Relaxed structures from a DFT study of Se on Sb's site at the intrinsic stacking fault on (111) in GaSb (F-43m)

They can include metastable forms and reference structures, such as a clean host or a free molecule. Learned potentials proposed many of the starting structures, and made any amorphous part.

A guest at one site (Ga96Sb95Se, charge +1), relaxed in r2SCAN:
192
Lattice="13.009 -7.5107 0 0 15.0215 0 0 0 28.3559" pbc="T T T"
Sb 10.836 -3.753 2.644
Sb 0.027 0.016 2.634
Sb 4.308 0.016 2.634
Sb 8.67 0.005 2.639
Sb 13.005 -0.004 2.64
Sb 2.168 3.723 2.634
Sb 6.509 3.758 2.644
Sb 10.846 3.754 2.64
Sb 4.339 7.507 2.639
Sb 8.674 7.516 2.64
Sb 2.168 11.261 2.644
Sb 6.499 11.265 2.64
Ga 8.67 -5.004 3.531
Ga 12.998 -5.001 3.538
Ga 10.837 -1.25 3.53
Ga 6.498 -1.248 3.504
Ga 4.347 2.51 3.539
Ga 8.676 2.506 3.531
Ga 2.168 6.252 3.504
Ga 6.508 6.261 3.531
Ga 10.847 6.263 3.505
Ga 0.001 10.011 3.531
Ga 4.336 10.011 3.53
Ga 2.168 13.758 3.539
Sb 8.67 -5.005 6.182
Sb 2.168 -1.252 6.187
Sb 10.838 -1.25 6.181
Sb 6.494 -1.246 6.164
Sb -0.001 2.504 6.187
Sb 4.337 2.504 6.187
Sb 8.675 2.505 6.182
Sb 2.168 6.248 6.164
Sb 6.507 6.261 6.182
Sb 10.851 6.265 6.164
Sb 0 10.011 6.182
Sb 4.336 10.011 6.181
Ga 10.839 -6.258 7.064
Ga 4.338 -2.506 7.065
Ga 8.665 -2.499 7.056
Ga 2.169 1.252 7.068
Ga 6.508 1.252 7.065
Ga 10.841 1.252 7.068
Ga -0.001 5.01 7.064
Ga 4.338 5.01 7.065
Ga 8.681 5.012 7.056
Ga 2.169 8.754 7.056
Ga 6.505 8.763 7.068
Ga -0.001 12.516 7.065
Sb 10.84 -6.26 9.716
Sb 4.337 -2.504 9.716
Sb 8.668 -2.501 9.711
Sb 2.168 1.252 9.719
Sb 6.505 1.251 9.716
Sb 10.841 1.252 9.72
Sb 0 5.008 9.716
Sb 4.336 5.009 9.716
Sb 8.677 5.01 9.711
Sb 2.168 8.758 9.711
Sb 6.504 8.763 9.72
Sb -0.001 12.518 9.716
Ga 6.506 -3.754 10.606
Ga 10.839 -3.753 10.598
Ga 0 0 10.604
Ga 4.337 0 10.604
Ga 8.673 0 10.606
Ga 2.169 3.757 10.604
Ga 6.507 3.757 10.598
Ga 10.841 3.756 10.606
Ga 0.001 7.512 10.606
Ga 4.336 7.512 10.606
Ga 8.673 7.511 10.606
Ga 2.169 11.264 10.598
Sb 6.505 -3.754 13.276
Sb 10.84 -3.755 13.269
Sb 0 0 13.274
Sb 4.336 0 13.274
Sb 8.672 -0.001 13.276
Sb 2.168 3.756 13.274
Sb 6.505 3.756 13.27
Sb 10.84 3.757 13.276
Sb 0.001 7.511 13.276
Sb 4.335 7.511 13.276
Sb 8.673 7.51 13.276
Sb 2.168 11.266 13.27
Ga 10.84 -6.258 14.163
Ga 8.674 -2.505 14.168
Ga 13.007 -2.505 14.163
Ga 2.167 1.252 14.162
Ga 6.503 1.253 14.164
Ga 10.84 1.252 14.163
Ga 4.336 5.006 14.164
Ga 8.669 5.005 14.168
Ga 2.167 8.765 14.168
Ga 6.504 8.762 14.163
Ga 0 12.517 14.164
Ga 4.334 12.517 14.164
Sb 10.842 -6.259 16.835
Sb 4.338 -2.502 16.835
Sb 8.68 -2.506 16.839
Sb 2.169 1.253 16.832
Sb 6.505 1.252 16.835
Sb 10.842 1.253 16.832
Sb 0.002 5.008 16.835
Sb 4.337 5.008 16.835
Sb 8.668 5.005 16.839
Sb 2.169 8.77 16.839
Sb 6.506 8.764 16.832
Sb 0.001 12.519 16.835
Ga 6.508 -3.754 17.717
Ga 10.85 -3.758 17.729
Ga 0.003 0.002 17.718
Ga 4.337 0.002 17.718
Ga 8.675 0 17.717
Ga 2.17 3.755 17.718
Ga 6.499 3.753 17.73
Ga 10.841 3.756 17.717
Ga 0.002 7.513 17.717
Ga 4.338 7.513 17.717
Ga 8.673 7.511 17.717
Ga 2.17 11.276 17.73
Sb 6.507 -3.756 20.371
Sb 10.851 -3.76 20.39
Sb 4.338 -0.001 20.376
Sb 8.675 -0.001 20.371
Sb 2.168 3.758 20.376
Sb 6.495 3.75 20.39
Sb 10.839 3.755 20.371
Sb 0 7.514 20.371
Sb 4.336 7.514 20.371
Sb 8.671 7.51 20.371
Sb 13.007 7.51 20.376
Sb 2.168 11.278 20.39
Ga 8.674 -5.009 21.253
Ga 6.509 -1.253 21.251
Ga 10.844 -1.251 21.253
Ga 2.169 -1.232 21.269
Ga 0.017 2.495 21.269
Ga 4.321 2.495 21.269
Ga 8.673 2.502 21.253
Ga 2.169 6.264 21.251
Ga 6.503 6.26 21.253
Ga 10.838 6.258 21.251
Ga -0.001 10.017 21.253
Ga 4.339 10.017 21.253
Sb 8.668 -5.006 23.91
Sb 13.006 -5.005 23.945
Sb 6.508 -1.254 23.908
Sb 10.838 -1.248 23.91
Sb 4.339 2.506 23.945
Sb 8.677 2.505 23.91
Sb 2.168 6.264 23.908
Sb 6.507 6.263 23.91
Sb 10.837 6.257 23.908
Sb -0.001 10.01 23.91
Sb 4.338 10.01 23.91
Sb 2.168 13.767 23.945
Ga 4.347 -2.51 24.789
Ga 8.675 -2.504 24.795
Ga 6.516 1.247 24.789
Ga 2.169 1.253 24.825
Ga 10.841 1.252 24.799
Ga -0.001 5.02 24.789
Ga 4.338 5.02 24.789
Ga 8.671 5.006 24.795
Ga 12.999 5.001 24.789
Ga 2.169 8.766 24.795
Ga 6.505 8.763 24.799
Ga 10.83 8.758 24.789
Sb 10.861 -6.24 27.441
Sb 8.665 -2.499 27.45
Sb 13.002 -2.53 27.441
Sb 6.483 1.271 27.441
Sb 4.342 4.98 27.441
Sb 8.679 5.011 27.45
Sb 2.168 8.754 27.45
Sb 0.026 12.526 27.441
Sb 4.31 12.526 27.441
Se 2.167 1.252 27.457
Sb 10.84 1.252 27.453
Sb 6.505 8.762 27.453
Ga 6.496 -3.743 28.347
Ga 0.016 0.01 28.335
Ga 4.32 0.01 28.335
Ga 8.657 0.002 28.347
Ga 2.168 3.737 28.335
Ga 10.85 3.768 28.347
Ga 0.006 7.498 28.347
Ga 4.33 7.497 28.347
Ga 8.688 7.512 28.347
Ga 10.828 -3.748 28.351
Ga 6.517 3.763 28.351
Ga 2.168 11.252 28.351
